Relaxed structures: P4/nmm ZrS(001) on I4/mcm Ni2B(211)

4 cells of ZrS(001) on 2 of Ni2B(211), with [010] along [11-3]; the film is strained by +1.2% and −0.2% in the plane and −0.6% along its normal. The learned potential PET-MAD placed the film on the substrate, for up to three pairs of terminations. DFT then relaxed up to 6 Å on each side of the interface, with the rest of the substrate held and the rest of the film rigid, and the same atoms of each slab alone.

The interface (24 B, 48 Ni, 24 S and 24 Zr atoms), relaxed in r2SCAN+rVV10:
120
Lattice="3.2477 6.4157 0 -4.8799 6.4157 0 0 0 40.32" pbc="T T F"
B 0.878 3.022 6.858
B 0.062 9.438 6.858
Ni -1.167 6.128 6.974
Ni 2.897 6.128 6.974
Ni -1.158 3.356 7.088
Ni -1.974 9.772 7.088
Ni -3.115 7.631 7.15
Ni 0.948 7.631 7.15
B -0.218 1.644 7.433
B -1.034 8.059 7.433
Ni -3.213 4.943 7.464
Ni 0.851 4.943 7.464
B -2.205 6.392 8.625
B 1.859 6.392 8.625
Ni 0.771 2.978 8.861
Ni -0.045 9.394 8.861
Ni -1.217 4.588 9.106
Ni -4.193 6.729 9.104
Ni -0.129 6.729 9.104
Ni -2.033 11.004 9.106
Ni -1.283 1.928 9.428
Ni -2.099 8.344 9.428
B -3.251 4.933 9.559
B 0.813 4.933 9.559
B -0.297 3.385 10.582
B -1.113 9.8 10.582
Ni -2.226 6.353 10.723
Ni 1.838 6.353 10.723
Ni -2.306 3.708 11.045
Ni 1.758 3.708 11.045
Ni 0.68 1.579 11.066
Ni -0.136 7.995 11.066
Ni -0.22 5.339 11.374
Ni -1.036 11.754 11.374
B -1.357 1.885 11.534
B -2.173 8.3 11.534
B -3.256 6.791 12.508
B 0.808 6.791 12.508
Ni -0.326 3.339 12.683
Ni -1.153 9.753 12.68
Ni -0.411 0.682 12.98
Ni -2.311 4.982 13.005
Ni 1.74 4.973 13.013
Ni -1.217 7.113 12.997
Ni -3.204 8.728 13.345
Ni 0.855 8.732 13.327
B -0.253 5.292 13.476
B -1.063 11.692 13.457
B -1.363 3.774 14.43
B -2.179 10.151 14.482
Ni -3.314 6.74 14.639
Ni 0.759 6.756 14.673
Ni -0.449 1.935 14.962
Ni 0.662 4.11 14.989
Ni -1.228 8.349 15.007
Ni -0.14 10.502 14.963
Ni -1.314 5.744 15.185
Ni 2.743 5.695 15.163
B -3.263 8.681 15.46
B 0.812 8.681 15.454
B -4.36 7.119 16.362
Ni -1.403 3.752 16.505
B -0.258 7.068 16.529
Ni -2.222 10.136 16.557
Ni -3.407 5.356 17.037
Ni -2.307 7.539 17.016
Ni 0.572 2.574 17.149
B -1.247 5.66 17.144
B 2.749 5.671 17.092
Ni 1.788 7.487 17.057
Ni 0.745 5.235 17.204
Ni -0.183 9.029 17.208
S -2.668 6.381 18.948
Zr -1.627 4.083 19.091
S -0.84 1.571 19.225
Zr -0.216 7.003 19.187
S -0.774 9.514 19.255
S 0.797 4.665 19.417
Zr -3.192 8.714 19.608
Zr -1.679 11.913 19.595
Zr -2.469 6.278 21.603
Zr -0.794 1.358 21.77
Zr -0.889 9.596 21.811
Zr 1.033 4.755 21.924
S -0.048 7.113 22.055
S -1.578 3.873 22.155
S -3.271 8.669 22.258
S -1.514 11.945 22.325
S -0.844 1.496 24.551
S 0.78 4.704 24.551
S -2.472 6.308 24.551
S -0.848 9.516 24.551
Zr -1.659 3.903 25.152
Zr -0.035 7.111 25.152
Zr -3.287 8.715 25.152
Zr -1.663 11.923 25.152
Zr -0.845 1.495 27.233
Zr 0.779 4.703 27.233
Zr -2.473 6.307 27.233
Zr -0.849 9.515 27.233
S -1.657 3.899 27.832
S -0.034 7.107 27.832
S -3.285 8.711 27.832
S -1.662 11.919 27.832
S -0.844 1.486 30.138
S 0.78 4.694 30.138
S -2.472 6.298 30.138
S -0.848 9.505 30.138
Zr -1.659 3.891 30.829
Zr -0.036 7.099 30.829
Zr -3.287 8.703 30.829
Zr -1.664 11.911 30.829
Zr -0.854 1.481 32.78
Zr 0.77 4.689 32.78
Zr -2.482 6.293 32.78
Zr -0.858 9.501 32.78
S -1.667 3.886 33.492
S -0.043 7.094 33.492
S -3.295 8.698 33.492
S -1.671 11.905 33.492

The slab of I4/mcm Ni2B(211) alone (24 B and 48 Ni atoms), relaxed in r2SCAN+rVV10:
72
Lattice="3.2477 6.4157 0 -4.8799 6.4157 0 0 0 24" pbc="T T F"
B 0.878 3.022 6.833
B 0.062 9.438 6.833
Ni -1.167 6.128 6.95
Ni 2.897 6.128 6.95
Ni -1.158 3.356 7.063
Ni -3.115 7.631 7.126
Ni 0.948 7.631 7.126
Ni -1.974 9.772 7.063
B -0.218 1.644 7.409
Ni -3.213 4.943 7.44
Ni 0.851 4.943 7.44
B -1.034 8.059 7.409
B -2.205 6.392 8.601
B 1.859 6.392 8.601
Ni 0.771 2.978 8.837
Ni -0.045 9.394 8.837
Ni -1.217 4.588 9.082
Ni -4.193 6.729 9.079
Ni -0.129 6.729 9.079
Ni -2.033 11.004 9.082
Ni -1.283 1.928 9.403
Ni -2.099 8.344 9.403
B -3.251 4.933 9.534
B 0.813 4.933 9.534
B -0.297 3.385 10.557
B -1.113 9.8 10.557
Ni -2.226 6.353 10.698
Ni 1.838 6.353 10.698
Ni 0.68 1.579 11.042
Ni -2.306 3.708 11.021
Ni 1.758 3.708 11.021
Ni -0.136 7.995 11.042
Ni -0.22 5.339 11.35
Ni -1.036 11.754 11.35
B -1.357 1.885 11.509
B -2.173 8.3 11.509
B -3.256 6.791 12.484
B 0.808 6.791 12.484
Ni -0.339 3.34 12.656
Ni -1.155 9.756 12.656
Ni -0.412 0.686 12.962
Ni -2.316 4.975 12.98
Ni 1.748 4.975 12.98
Ni -1.228 7.101 12.962
Ni -3.217 8.735 13.305
Ni 0.846 8.735 13.305
B -0.258 5.291 13.44
B -1.074 11.706 13.44
B -1.365 3.752 14.455
B -2.182 10.167 14.455
Ni -3.329 6.752 14.618
Ni 0.735 6.753 14.618
Ni -0.426 1.949 14.936
Ni 0.67 4.096 14.933
Ni -1.242 8.365 14.936
Ni -0.146 10.511 14.933
Ni -1.316 5.698 15.173
Ni 2.748 5.698 15.173
B -3.236 8.702 15.394
B 0.828 8.703 15.394
Ni -1.399 3.741 16.552
B -4.396 7.035 16.607
B -0.332 7.034 16.611
Ni -2.215 10.156 16.551
Ni -3.443 5.314 16.943
Ni 0.621 5.313 16.943
Ni -2.316 7.468 16.887
Ni 1.748 7.468 16.887
Ni 0.623 2.549 17.055
Ni -0.193 8.965 17.054
B -1.414 5.66 17.161
B 2.65 5.66 17.161

The strained slab of P4/nmm ZrS(001) alone (24 S and 24 Zr atoms), relaxed in r2SCAN+rVV10:
48
Lattice="3.2477 6.4157 0 -4.8799 6.4157 0 0 0 28" pbc="T T F"
S -0.782 1.525 6.806
S 0.842 4.732 6.806
S -2.41 6.336 6.806
S -0.786 9.544 6.806
Zr -1.596 3.931 7.496
Zr 0.028 7.138 7.496
Zr -3.224 8.742 7.496
Zr -1.6 11.95 7.496
Zr -0.782 1.523 9.524
Zr 0.842 4.731 9.524
Zr -2.41 6.335 9.524
Zr -0.787 9.543 9.524
S -1.596 3.929 10.097
S 0.028 7.137 10.097
S -3.224 8.741 10.097
S -1.6 11.949 10.097
S -0.783 1.514 12.363
S 0.841 4.721 12.363
S -2.41 6.325 12.363
S -0.787 9.533 12.363
Zr -1.597 3.921 12.964
Zr 0.027 7.129 12.964
Zr -3.225 8.733 12.964
Zr -1.601 11.941 12.964
Zr -0.783 1.513 15.045
Zr 0.841 4.721 15.045
Zr -2.411 6.324 15.045
Zr -0.787 9.532 15.045
S -1.596 3.917 15.644
S 0.028 7.125 15.644
S -3.224 8.729 15.644
S -1.6 11.936 15.644
S -0.782 1.503 17.95
S 0.842 4.711 17.95
S -2.41 6.315 17.95
S -0.786 9.523 17.95
Zr -1.598 3.909 18.641
Zr 0.026 7.117 18.641
Zr -3.226 8.72 18.641
Zr -1.602 11.928 18.641
Zr -0.792 1.499 20.591
Zr 0.831 4.707 20.591
Zr -2.421 6.311 20.591
Zr -0.797 9.518 20.591
S -1.605 3.903 21.304
S 0.019 7.111 21.304
S -3.233 8.715 21.304
S -1.61 11.923 21.304
